Relaxed structures from a DFT study of a vacancy of N next to interstitial H in AlN (P63mc)

They can include metastable forms and reference structures, such as a clean host or a free molecule. Learned potentials proposed many of the starting structures, and made any amorphous part.

A periodic cell (Al150HN149), relaxed in DD-r2SCAN (23.6% exact exchange):
300
Lattice="15.468 0 0 -7.734 13.3956 0 0 0 14.8518" pbc="T T T"
Al 3.03 1.727 0.049
Al 9.28 1.788 -0.001
Al 12.364 1.786 0
Al -1.552 4.468 0.002
Al 1.545 4.454 0.005
Al 4.635 4.454 0.003
Al 7.735 4.465 -0.001
Al 10.825 4.464 -0.001
Al -3.094 7.139 0.002
Al -0.001 7.144 0
Al 3.093 7.143 0.002
Al 6.185 7.144 -0.001
Al 9.275 7.136 0
Al -1.558 9.828 0.005
Al 1.544 9.824 0.002
Al 4.641 9.824 0
Al -6.131 12.536 -0.001
Al -3.177 12.478 0.049
Al -0.013 12.504 0.003
Al 3.091 12.502 -0.001
H 3.388 0.17 0.368
N 6.161 1.771 1.849
N -0.006 1.789 1.891
N 3.083 1.825 1.94
N 9.271 1.784 1.889
N 12.368 1.786 1.892
N -1.551 4.465 1.893
N 1.541 4.472 1.895
N 4.638 4.471 1.892
N 7.727 4.459 1.889
N 10.823 4.463 1.89
N -3.096 7.141 1.893
N -0.002 7.144 1.891
N 3.093 7.146 1.893
N 6.187 7.146 1.89
N 9.277 7.139 1.892
N -4.642 9.818 1.891
N -1.544 9.816 1.895
N 1.547 9.823 1.893
N 4.641 9.824 1.892
N 7.736 9.824 1.891
N -6.179 12.508 1.899
N -3.066 12.475 1.94
N 0.004 12.498 1.892
N 3.094 12.502 1.89
N 6.188 12.505 1.891
Al 1.541 0.897 2.491
Al 4.623 0.884 2.483
Al 7.721 0.889 2.463
Al 10.822 0.892 2.474
Al 13.917 0.894 2.475
Al -0.003 3.574 2.478
Al 3.089 3.596 2.495
Al 6.177 3.564 2.463
Al 9.276 3.57 2.474
Al 12.371 3.572 2.475
Al 7.73 6.248 2.474
Al 10.825 6.249 2.475
Al -1.548 6.251 2.477
Al 1.544 6.255 2.477
Al 4.641 6.256 2.476
Al -3.094 8.928 2.478
Al 0.002 8.927 2.477
Al 3.095 8.932 2.477
Al 6.189 8.933 2.473
Al 9.279 8.927 2.475
Al -4.64 11.603 2.491
Al -1.529 11.595 2.495
Al 1.551 11.609 2.476
Al 4.643 11.611 2.473
Al 7.739 11.613 2.469
N 1.542 0.895 4.378
N 4.639 0.893 4.373
N 7.726 0.894 4.358
N 10.824 0.892 4.365
N 13.919 0.894 4.367
N -0.001 3.574 4.37
N 3.092 3.584 4.382
N 6.183 3.566 4.358
N 9.278 3.571 4.364
N 12.372 3.572 4.366
N 7.731 6.249 4.365
N 10.826 6.25 4.366
N -1.547 6.252 4.368
N 1.546 6.254 4.369
N 4.641 6.253 4.367
N -3.093 8.929 4.37
N 0.001 8.929 4.369
N 3.094 8.931 4.368
N 6.187 8.931 4.365
N 9.28 8.928 4.367
N -4.642 11.606 4.378
N -1.538 11.603 4.382
N 1.548 11.609 4.367
N 4.64 11.61 4.365
N 7.734 11.61 4.365
Al 9.276 1.785 4.945
Al 12.371 1.786 4.949
Al 7.73 4.463 4.945
Al 10.825 4.464 4.949
Al 9.279 7.142 4.949
Al 7.734 9.825 4.948
Al 6.188 12.502 4.948
Al -0.004 1.788 4.955
Al 3.092 1.791 4.951
Al 6.184 1.785 4.954
Al -1.549 4.466 4.951
Al 1.543 4.47 4.958
Al 4.642 4.469 4.953
Al -3.095 7.143 4.951
Al -0.001 7.145 4.954
Al 3.093 7.145 4.952
Al 6.187 7.146 4.95
Al -4.641 9.82 4.955
Al -1.545 9.819 4.958
Al 1.547 9.823 4.952
Al 4.641 9.824 4.95
Al -6.189 12.502 4.955
Al -3.091 12.499 4.951
Al 0.003 12.503 4.953
Al 3.095 12.502 4.95
N -0.002 1.788 6.846
N 3.094 1.788 6.844
N 6.188 1.787 6.844
N 9.28 1.786 6.837
N 12.372 1.786 6.84
N -1.549 4.466 6.842
N 1.545 4.468 6.847
N 4.642 4.467 6.844
N 7.733 4.465 6.837
N 10.826 4.465 6.84
N -3.094 7.143 6.842
N 0 7.145 6.846
N 3.093 7.145 6.844
N 6.186 7.146 6.841
N 9.28 7.143 6.84
N -4.64 9.822 6.846
N -1.546 9.822 6.847
N 1.546 9.823 6.844
N 4.64 9.824 6.842
N 7.733 9.824 6.839
N -6.187 12.503 6.846
N -3.092 12.503 6.844
N 0.002 12.504 6.844
N 3.094 12.502 6.841
N 6.187 12.502 6.839
Al 1.547 0.895 7.426
Al 4.64 0.893 7.424
Al 7.736 0.892 7.425
Al 10.827 0.893 7.423
Al 13.919 0.892 7.424
Al -0.002 3.575 7.427
Al 3.093 3.574 7.426
Al 6.187 3.575 7.425
Al 9.28 3.572 7.421
Al 12.373 3.572 7.424
Al -1.548 6.251 7.427
Al 1.546 6.252 7.431
Al 4.64 6.253 7.428
Al 7.733 6.252 7.423
Al 10.827 6.251 7.424
Al -3.093 8.928 7.427
Al 0 8.93 7.431
Al 3.094 8.931 7.427
Al 6.187 8.932 7.426
Al 9.278 8.929 7.424
Al -4.64 11.609 7.426
Al -1.546 11.609 7.426
Al 1.548 11.609 7.428
Al 4.641 11.61 7.426
Al 7.733 11.609 7.425
N 1.549 0.896 9.319
N 4.644 0.896 9.317
N 7.738 0.892 9.314
N 10.828 0.892 9.314
N 13.919 0.891 9.313
N 0 3.576 9.316
N 3.094 3.571 9.32
N 6.188 3.577 9.314
N 9.281 3.573 9.313
N 12.374 3.572 9.315
N -1.547 6.252 9.318
N 1.547 6.251 9.323
N 4.64 6.252 9.319
N 7.733 6.253 9.314
N 10.827 6.252 9.315
N -3.091 8.929 9.316
N -0.001 8.931 9.323
N 3.093 8.931 9.319
N 6.187 8.931 9.318
N 9.278 8.93 9.313
N -4.638 11.611 9.319
N -1.548 11.612 9.32
N 1.547 11.609 9.319
N 4.64 11.61 9.318
N 7.733 11.609 9.314
Al -0.005 1.789 9.892
Al 3.097 1.785 9.9
Al 6.195 1.791 9.884
Al 9.284 1.787 9.897
Al 12.374 1.786 9.899
Al -1.548 4.466 9.901
Al 1.547 4.464 9.905
Al 4.639 4.466 9.902
Al 7.736 4.468 9.897
Al 10.828 4.466 9.899
Al -3.094 7.144 9.901
Al -0.001 7.144 9.905
Al 3.093 7.145 9.904
Al 6.187 7.146 9.902
Al 9.28 7.145 9.899
Al -4.641 9.819 9.892
Al -1.548 9.826 9.905
Al 1.547 9.823 9.904
Al 4.64 9.824 9.903
Al 7.734 9.825 9.903
Al -6.189 12.502 9.897
Al -3.093 12.507 9.9
Al 0 12.501 9.902
Al 3.094 12.503 9.902
Al 6.188 12.502 9.903
N -0.01 1.793 11.775
N 3.106 1.777 11.803
N 6.212 1.801 11.775
N 9.286 1.788 11.787
N 12.372 1.787 11.789
N -1.548 4.467 11.792
N 1.551 4.459 11.799
N 4.637 4.463 11.795
N 7.738 4.47 11.787
N 10.828 4.466 11.79
N -3.093 7.143 11.792
N 0 7.145 11.797
N 3.093 7.144 11.795
N 6.186 7.144 11.794
N 9.28 7.143 11.789
N -4.64 9.812 11.775
N -1.55 9.831 11.799
N 1.546 9.824 11.795
N 4.64 9.824 11.794
N 7.734 9.826 11.794
N -6.187 12.503 11.783
N -3.095 12.518 11.803
N -0.004 12.501 11.795
N 3.093 12.502 11.794
N 6.189 12.503 11.794
Al 1.531 0.896 12.359
Al 4.679 0.916 12.364
Al 7.747 0.892 12.367
Al 10.829 0.893 12.375
Al 13.918 0.895 12.374
Al -0.003 3.572 12.376
Al 3.096 3.562 12.39
Al 6.192 3.585 12.367
Al 9.283 3.574 12.373
Al 12.374 3.572 12.375
Al 1.547 6.249 12.379
Al -1.548 6.251 12.378
Al 4.639 6.251 12.378
Al 7.735 6.254 12.375
Al 10.827 6.251 12.375
Al -3.096 8.928 12.376
Al -0.003 8.933 12.379
Al 3.093 8.931 12.379
Al 6.188 8.932 12.378
Al 9.28 8.928 12.374
Al -4.646 11.595 12.359
Al -1.555 11.618 12.39
Al 1.545 11.609 12.378
Al 4.642 11.61 12.378
Al 7.74 11.613 12.387
N 1.475 0.922 14.223
N -4.652 11.534 14.223
N 7.741 0.891 14.256
N 10.821 0.892 14.266
N 13.901 0.895 14.264
N 3.098 3.528 14.283
N -0.01 3.58 14.268
N 6.189 3.58 14.256
N 9.279 3.572 14.265
N 12.37 3.573 14.267
N 1.549 6.244 14.27
N 4.636 6.243 14.27
N 7.73 6.247 14.266
N 10.826 6.248 14.267
N -1.548 6.251 14.268
N -3.092 8.919 14.268
N -0.006 8.936 14.27
N 3.092 8.93 14.27
N 6.188 8.932 14.269
N 9.272 8.913 14.264
N -1.583 11.636 14.283
N 1.537 11.611 14.27
N 4.641 11.61 14.269
N 7.753 11.621 14.277
Al -0.032 1.795 14.847
Al 6.181 1.783 14.792
Al -4.649 9.792 14.847
Al 7.74 9.832 14.85
Al 6.197 12.504 14.85

A periodic cell (Al150HN149, charge -2), relaxed in DD-r2SCAN (23.6% exact exchange):
300
Lattice="15.468 0 0 -7.734 13.3956 0 0 0 14.8518" pbc="T T T"
Al 3.068 1.784 0.006
Al 6.177 1.785 0
Al -1.552 4.415 0.007
Al 1.532 4.445 0.006
Al 4.633 4.462 0.003
Al 7.729 4.467 0
Al -3.092 7.135 -0.001
Al -0.002 7.138 0
Al 3.087 7.137 0
Al 6.186 7.141 0
Al -4.648 9.831 -0.001
Al -1.543 9.826 0
Al -6.234 12.525 0.007
Al -3.1 12.505 0
Al -0.128 1.713 0.088
H 12.593 0.127 0.454
N 3.112 1.788 1.9
N 6.188 1.789 1.893
N 9.269 1.793 1.89
N -1.541 4.477 1.905
N 1.557 4.482 1.899
N 4.64 4.466 1.896
N 7.73 4.468 1.893
N 10.821 4.481 1.893
N -3.093 7.149 1.893
N 3.095 7.145 1.893
N 6.187 7.141 1.893
N 9.279 7.144 1.891
N 0.003 7.151 1.894
N -4.637 9.823 1.893
N -1.544 9.826 1.893
N 1.55 9.825 1.89
N 4.64 9.811 1.89
N 7.743 9.811 1.893
N -6.174 12.503 1.905
N -3.087 12.503 1.894
N 0.002 12.505 1.89
N 3.1 12.507 1.902
N 0.075 1.83 2.008
N 12.344 1.839 1.964
N 6.218 12.451 1.963
Al 13.935 0.902 2.384
Al 1.569 0.895 2.501
Al 4.646 0.894 2.476
Al 7.737 0.896 2.469
Al 10.835 0.907 2.47
Al 0.012 3.592 2.501
Al 3.09 3.571 2.478
Al 6.187 3.572 2.475
Al 9.284 3.573 2.469
Al 12.373 3.589 2.485
Al -1.545 6.255 2.472
Al 1.55 6.257 2.476
Al 4.64 6.252 2.475
Al 7.734 6.252 2.473
Al 10.826 6.255 2.471
Al -3.091 8.933 2.473
Al 0.005 8.936 2.471
Al 3.097 8.933 2.469
Al 6.189 8.934 2.469
Al 9.283 8.929 2.471
Al -4.637 11.611 2.472
Al -1.54 11.613 2.471
Al 1.56 11.618 2.458
Al 4.655 11.61 2.469
Al 7.747 11.601 2.485
N 13.925 0.896 4.345
N 1.571 0.883 4.392
N 4.646 0.892 4.371
N 7.73 0.894 4.364
N 10.814 0.893 4.371
N 0.003 3.599 4.392
N 3.095 3.574 4.373
N 6.186 3.573 4.368
N 9.278 3.577 4.364
N 12.374 3.599 4.383
N -1.546 6.265 4.368
N 1.548 6.257 4.371
N 4.64 6.251 4.368
N 7.734 6.252 4.367
N 10.826 6.259 4.366
N -3.091 8.933 4.367
N 0 8.933 4.365
N 3.092 8.928 4.364
N 6.189 8.927 4.364
N 9.286 8.927 4.366
N -4.629 11.605 4.368
N -1.545 11.61 4.366
N 1.541 11.607 4.358
N 4.633 11.599 4.371
N 7.756 11.597 4.383
Al -0.001 1.787 4.911
Al 9.279 1.788 4.942
Al 12.381 1.788 4.906
Al 7.733 4.466 4.948
Al 10.825 4.472 4.948
Al 6.187 7.145 4.948
Al -1.545 9.825 4.949
Al 1.548 9.827 4.943
Al 4.64 9.822 4.942
Al 7.737 9.819 4.948
Al 0.003 12.503 4.943
Al 3.092 12.502 4.932
Al 6.192 12.509 4.906
Al 3.099 1.786 4.96
Al 6.188 1.786 4.951
Al -1.547 4.478 4.955
Al 1.549 4.471 4.96
Al 4.639 4.465 4.952
Al -3.094 7.148 4.95
Al 0.001 7.149 4.951
Al 3.093 7.147 4.951
Al 9.281 7.145 4.95
Al -4.638 9.823 4.95
Al -6.177 12.498 4.955
Al -3.09 12.502 4.951
N 0.003 1.789 6.817
N 3.097 1.789 6.849
N 6.183 1.786 6.843
N 9.27 1.791 6.832
N 12.369 1.79 6.812
N -1.546 4.475 6.842
N 1.55 4.468 6.849
N 4.639 4.465 6.844
N 7.728 4.467 6.84
N 10.818 4.472 6.837
N -3.095 7.147 6.843
N -0.001 7.147 6.844
N 3.091 7.142 6.843
N 6.185 7.14 6.84
N 9.279 7.144 6.842
N -4.64 9.822 6.843
N -1.548 9.824 6.843
N 1.544 9.822 6.837
N 4.638 9.813 6.832
N 7.735 9.813 6.837
N -6.18 12.499 6.842
N -3.093 12.502 6.844
N -0.003 12.502 6.837
N 3.085 12.499 6.822
N 6.187 12.497 6.812
Al 1.539 0.894 7.416
Al 4.637 0.892 7.432
Al 7.731 0.892 7.422
Al 10.825 0.892 7.394
Al 13.919 0.893 7.383
Al -0.004 3.566 7.416
Al 3.091 3.572 7.433
Al 6.184 3.572 7.427
Al 9.278 3.573 7.42
Al 12.371 3.573 7.402
Al -1.548 6.252 7.431
Al 1.544 6.25 7.432
Al 4.638 6.251 7.427
Al 7.732 6.251 7.426
Al 10.826 6.252 7.428
Al -3.095 8.931 7.43
Al 0 8.931 7.429
Al 3.091 8.93 7.422
Al 6.186 8.929 7.42
Al 9.279 8.93 7.428
Al -4.641 11.609 7.431
Al -1.547 11.611 7.429
Al 1.547 11.61 7.419
Al 4.638 11.609 7.394
Al 7.733 11.608 7.402
N 1.537 0.891 9.306
N 4.633 0.891 9.322
N 7.724 0.89 9.311
N 10.812 0.888 9.277
N 13.912 0.889 9.266
N -0.008 3.566 9.306
N 3.087 3.569 9.322
N 6.182 3.571 9.317
N 9.275 3.575 9.308
N 12.369 3.581 9.285
N 1.541 6.247 9.322
N 4.636 6.248 9.317
N -1.55 6.252 9.32
N 7.731 6.25 9.316
N 10.825 6.253 9.318
N -3.096 8.93 9.321
N -0.003 8.929 9.32
N 3.086 8.924 9.311
N 6.186 8.926 9.308
N 9.28 8.929 9.318
N -4.642 11.608 9.32
N -1.55 11.609 9.32
N 1.54 11.607 9.307
N 4.628 11.6 9.276
N 7.738 11.602 9.285
Al -0.024 1.773 9.899
Al 3.076 1.78 9.908
Al 6.181 1.783 9.905
Al 9.279 1.784 9.889
Al 12.365 1.784 9.853
Al -1.554 4.456 9.9
Al 1.532 4.455 9.908
Al 4.633 4.462 9.906
Al 7.731 4.463 9.902
Al 10.829 4.459 9.899
Al -3.096 7.142 9.908
Al -0.005 7.142 9.91
Al 3.087 7.141 9.905
Al 6.183 7.144 9.902
Al 9.278 7.144 9.906
Al -4.645 9.824 9.908
Al -1.548 9.823 9.908
Al 1.546 9.826 9.906
Al 4.637 9.824 9.888
Al 7.729 9.829 9.899
Al -6.2 12.503 9.9
Al -3.099 12.501 9.91
Al 0.002 12.502 9.906
Al 3.095 12.504 9.885
Al 6.18 12.497 9.853
N 12.336 1.801 11.703
N 6.18 12.463 11.703
N -0.032 1.768 11.778
N 3.074 1.779 11.796
N 6.174 1.784 11.793
N 9.261 1.791 11.767
N -1.554 4.458 11.787
N 1.531 4.453 11.795
N 4.63 4.46 11.795
N 7.725 4.465 11.79
N 10.822 4.466 11.786
N -3.095 7.143 11.797
N -0.006 7.142 11.799
N 3.085 7.135 11.793
N 6.182 7.138 11.79
N 9.278 7.144 11.795
N -4.643 9.824 11.797
N -1.548 9.823 11.797
N 1.546 9.826 11.795
N 4.634 9.805 11.767
N 7.731 9.82 11.786
N -6.198 12.502 11.787
N -3.099 12.5 11.799
N 0.001 12.501 11.795
N 3.096 12.505 11.767
Al 1.504 0.893 12.398
Al 4.623 0.893 12.383
Al 7.732 0.896 12.377
Al 10.83 0.906 12.365
Al 13.85 0.852 12.417
Al -0.022 3.537 12.398
Al 12.37 3.542 12.381
Al 3.078 3.564 12.383
Al 6.18 3.57 12.379
Al 9.279 3.568 12.374
Al -1.551 6.234 12.387
Al 1.538 6.237 12.383
Al 4.634 6.248 12.379
Al 7.73 6.25 12.378
Al 10.826 6.243 12.381
Al -3.097 8.93 12.383
Al 0.002 8.931 12.383
Al 3.095 8.928 12.377
Al 6.182 8.932 12.374
Al 9.272 8.934 12.381
Al -4.658 11.616 12.387
Al -1.546 11.612 12.383
Al 1.567 11.622 12.392
Al 4.652 11.606 12.365
Al 7.705 11.622 12.381
N 10.772 0.947 14.22
N 4.658 11.536 14.22
N 1.53 0.909 14.278
N 4.629 0.896 14.272
N 7.716 0.901 14.266
N 0.005 3.551 14.278
N 3.092 3.572 14.273
N 6.18 3.574 14.27
N 9.265 3.587 14.264
N 12.363 3.563 14.261
N -1.547 6.237 14.276
N 1.543 6.241 14.271
N 4.638 6.246 14.27
N 10.825 6.249 14.27
N 7.731 6.25 14.268
N -3.094 8.931 14.273
N 0.005 8.934 14.273
N 3.091 8.913 14.266
N 6.191 8.911 14.264
N 9.277 8.93 14.27
N -4.653 11.618 14.276
N -1.542 11.614 14.273
N 1.582 11.631 14.278
N 7.72 11.606 14.261
Al 12.5 1.688 14.845
Al 9.277 1.796 14.842
Al 10.834 4.445 14.849
Al 1.564 9.843 14.846
Al 4.647 9.817 14.842
Al 7.719 9.84 14.849
Al 0.025 12.509 14.846
Al 3.214 12.573 14.846
Al 6.165 12.662 14.845
Al 9.279 7.144 14.85

A periodic cell (Al150HN149), relaxed in r2SCAN:
300
Lattice="15.5355 0 0 -7.7677 13.4541 0 0 0 14.9367" pbc="T T T"
Al 3.046 1.734 0.049
Al 9.321 1.796 0
Al 12.418 1.794 0.001
Al -1.559 4.488 0.002
Al 1.551 4.474 0.006
Al 4.655 4.473 0.004
Al 7.769 4.484 0
Al 10.873 4.484 0
Al -3.107 7.17 0.002
Al -0.001 7.175 0.001
Al 3.106 7.174 0.003
Al 6.212 7.175 0
Al 9.316 7.167 0.001
Al -1.565 9.87 0.006
Al 1.551 9.867 0.003
Al 4.661 9.867 0.001
Al 7.773 9.875 -0.001
Al -3.189 12.535 0.049
Al -6.157 12.591 0
Al -0.013 12.559 0.004
Al 3.105 12.556 0
Al 6.224 12.558 -0.001
H 3.402 0.171 0.369
N -0.006 1.796 1.901
N 3.097 1.833 1.95
N 6.189 1.78 1.86
N 9.312 1.792 1.899
N 12.422 1.794 1.902
N -1.558 4.485 1.903
N 1.548 4.491 1.905
N 4.658 4.491 1.902
N 7.761 4.479 1.899
N 10.87 4.482 1.9
N -3.109 7.173 1.903
N -0.002 7.175 1.901
N 3.106 7.177 1.903
N 6.214 7.177 1.9
N 9.318 7.171 1.902
N -4.662 9.861 1.901
N -1.551 9.859 1.905
N 1.554 9.866 1.903
N 4.661 9.867 1.901
N 7.77 9.867 1.901
N -3.079 12.529 1.95
N -6.206 12.562 1.909
N 0.004 12.553 1.902
N 3.108 12.557 1.9
N 6.215 12.559 1.901
Al 1.548 0.901 2.505
Al 4.644 0.888 2.497
Al 7.755 0.893 2.478
Al 10.869 0.896 2.489
Al 13.978 0.898 2.49
Al -0.003 3.589 2.493
Al 3.103 3.612 2.51
Al 6.204 3.58 2.478
Al 9.317 3.586 2.489
Al 12.425 3.587 2.491
Al -1.555 6.278 2.492
Al 1.551 6.283 2.492
Al 4.662 6.283 2.491
Al 7.764 6.275 2.489
Al 10.872 6.276 2.491
Al -3.108 8.967 2.493
Al 0.002 8.966 2.492
Al 3.108 8.971 2.492
Al 6.216 8.972 2.488
Al 9.319 8.966 2.49
Al -1.535 11.645 2.51
Al -4.66 11.654 2.505
Al 1.557 11.66 2.491
Al 4.663 11.661 2.488
Al 7.773 11.664 2.484
N 1.549 0.898 4.402
N 4.659 0.897 4.396
N 7.76 0.897 4.382
N 10.871 0.896 4.389
N 13.98 0.898 4.391
N -0.001 3.589 4.394
N 3.105 3.599 4.406
N 6.21 3.582 4.382
N 9.319 3.587 4.388
N 12.426 3.588 4.39
N -1.554 6.279 4.392
N 1.552 6.281 4.393
N 4.661 6.281 4.391
N 7.765 6.276 4.389
N 10.873 6.277 4.39
N -3.107 8.968 4.394
N 0.001 8.968 4.393
N 3.107 8.97 4.392
N 6.214 8.97 4.389
N 9.321 8.967 4.391
N -4.662 11.656 4.402
N -1.545 11.653 4.406
N 1.555 11.66 4.391
N 4.661 11.661 4.389
N 7.768 11.661 4.389
Al -0.004 1.796 4.984
Al 3.105 1.799 4.98
Al 6.211 1.793 4.982
Al 9.317 1.793 4.974
Al 12.425 1.794 4.978
Al -1.556 4.485 4.98
Al 1.55 4.49 4.987
Al 4.662 4.488 4.982
Al 7.764 4.482 4.974
Al 10.873 4.484 4.979
Al -3.108 7.174 4.98
Al -0.001 7.176 4.983
Al 3.107 7.177 4.982
Al 6.214 7.177 4.979
Al 9.319 7.174 4.978
Al -4.661 9.863 4.984
Al -1.551 9.861 4.987
Al 1.554 9.866 4.982
Al 4.661 9.867 4.979
Al 7.767 9.867 4.977
Al -6.216 12.557 4.984
Al -3.104 12.554 4.98
Al 0.003 12.557 4.982
Al 3.108 12.557 4.979
Al 6.215 12.557 4.977
N -0.002 1.796 6.884
N 3.107 1.795 6.882
N 6.215 1.795 6.882
N 9.32 1.793 6.875
N 12.426 1.794 6.878
N -1.555 4.485 6.88
N 1.552 4.487 6.886
N 4.662 4.487 6.882
N 7.766 4.485 6.875
N 10.873 4.484 6.878
N -3.108 7.174 6.88
N 0 7.176 6.884
N 3.106 7.176 6.882
N 6.213 7.177 6.88
N 9.32 7.174 6.878
N -4.661 9.865 6.884
N -1.553 9.865 6.886
N 1.553 9.866 6.882
N 4.66 9.867 6.88
N 7.767 9.867 6.878
N -6.214 12.558 6.884
N -3.106 12.557 6.882
N 0.002 12.558 6.882
N 3.107 12.557 6.88
N 6.214 12.557 6.878
Al 1.553 0.898 7.469
Al 4.66 0.897 7.466
Al 7.77 0.896 7.468
Al 10.874 0.897 7.466
Al 13.979 0.896 7.467
Al -0.002 3.59 7.47
Al 3.107 3.589 7.469
Al 6.214 3.591 7.468
Al 9.32 3.588 7.465
Al 12.427 3.588 7.468
Al -1.554 6.279 7.471
Al 1.553 6.28 7.474
Al 4.661 6.28 7.471
Al 7.767 6.279 7.466
Al 10.874 6.278 7.468
Al -3.106 8.967 7.47
Al 0 8.969 7.474
Al 3.107 8.97 7.471
Al 6.214 8.971 7.469
Al 9.319 8.968 7.467
Al -4.66 11.66 7.469
Al -1.553 11.66 7.469
Al 1.555 11.66 7.471
Al 4.661 11.66 7.469
Al 7.766 11.66 7.468
N 1.555 0.899 9.371
N 4.664 0.9 9.369
N 7.772 0.895 9.367
N 10.875 0.896 9.366
N 13.979 0.895 9.365
N 0 3.592 9.368
N 3.108 3.586 9.372
N 6.214 3.593 9.367
N 9.321 3.588 9.365
N 12.428 3.588 9.367
N -1.553 6.279 9.37
N 1.554 6.278 9.375
N 4.66 6.279 9.371
N 7.767 6.28 9.366
N 10.874 6.279 9.367
N -3.104 8.968 9.368
N -0.001 8.97 9.375
N 3.107 8.97 9.371
N 6.214 8.97 9.37
N 9.318 8.969 9.365
N -4.658 11.661 9.371
N -1.555 11.662 9.372
N 1.553 11.66 9.371
N 4.661 11.66 9.37
N 7.767 11.66 9.367
Al -0.005 1.797 9.95
Al 6.221 1.799 9.942
Al -4.661 9.861 9.95
Al 3.111 1.792 9.958
Al 9.325 1.795 9.955
Al 12.428 1.794 9.956
Al -1.555 4.485 9.959
Al 1.554 4.483 9.963
Al 4.659 4.486 9.959
Al 7.77 4.488 9.955
Al 10.875 4.485 9.956
Al -3.107 7.175 9.959
Al -0.001 7.176 9.962
Al 3.107 7.176 9.962
Al 6.214 7.177 9.959
Al 9.321 7.176 9.956
Al -1.555 9.868 9.963
Al 1.554 9.866 9.962
Al 4.661 9.867 9.96
Al 7.767 9.868 9.96
Al -6.216 12.557 9.954
Al -3.107 12.562 9.958
Al 0 12.556 9.959
Al 3.108 12.557 9.959
Al 6.215 12.557 9.96
N -0.01 1.801 11.841
N 6.238 1.808 11.841
N -4.66 9.855 11.841
N -6.214 12.558 11.849
N 3.119 1.786 11.869
N 9.327 1.796 11.854
N 12.426 1.795 11.855
N -1.555 4.486 11.858
N 1.558 4.479 11.866
N 4.657 4.483 11.861
N 7.772 4.489 11.854
N 10.875 4.485 11.856
N -3.107 7.174 11.858
N 0 7.176 11.863
N 3.106 7.175 11.861
N 6.213 7.176 11.86
N 9.321 7.174 11.855
N -1.557 9.874 11.866
N 1.552 9.866 11.861
N 4.66 9.866 11.86
N 7.768 9.869 11.86
N -3.109 12.572 11.869
N -0.004 12.556 11.861
N 3.106 12.557 11.86
N 6.216 12.557 11.86
Al 1.538 0.9 12.431
Al 4.698 0.919 12.438
Al 7.78 0.896 12.439
Al 10.877 0.897 12.447
Al 13.979 0.898 12.445
Al -0.004 3.587 12.448
Al 6.219 3.6 12.439
Al 9.323 3.589 12.444
Al 12.428 3.588 12.447
Al -1.555 6.278 12.449
Al 7.768 6.281 12.447
Al 10.874 6.279 12.447
Al -3.11 8.967 12.448
Al 6.215 8.971 12.45
Al 9.321 8.967 12.445
Al -4.666 11.646 12.431
Al 4.662 11.661 12.45
Al 3.109 3.578 12.461
Al 1.554 6.276 12.451
Al 4.659 6.278 12.45
Al -0.003 8.972 12.451
Al 3.107 8.97 12.45
Al -1.562 11.668 12.461
Al 1.552 11.66 12.45
Al 7.774 11.664 12.459
N 1.482 0.926 14.303
N 7.774 0.895 14.337
N 10.868 0.896 14.347
N 13.962 0.899 14.345
N -0.01 3.596 14.348
N 6.215 3.595 14.337
N 9.319 3.587 14.345
N 12.424 3.588 14.348
N -1.554 6.279 14.349
N 7.763 6.274 14.347
N 10.873 6.276 14.348
N -3.105 8.958 14.348
N 6.215 8.971 14.35
N 9.312 8.952 14.345
N -4.672 11.584 14.303
N 4.662 11.661 14.35
N 3.111 3.545 14.363
N 1.555 6.272 14.351
N 4.656 6.271 14.35
N -0.006 8.975 14.351
N 3.105 8.969 14.35
N -1.589 11.686 14.363
N 1.544 11.661 14.35
N 7.787 11.672 14.357
Al -0.032 1.803 14.933
Al 6.206 1.79 14.878
Al -4.669 9.835 14.933
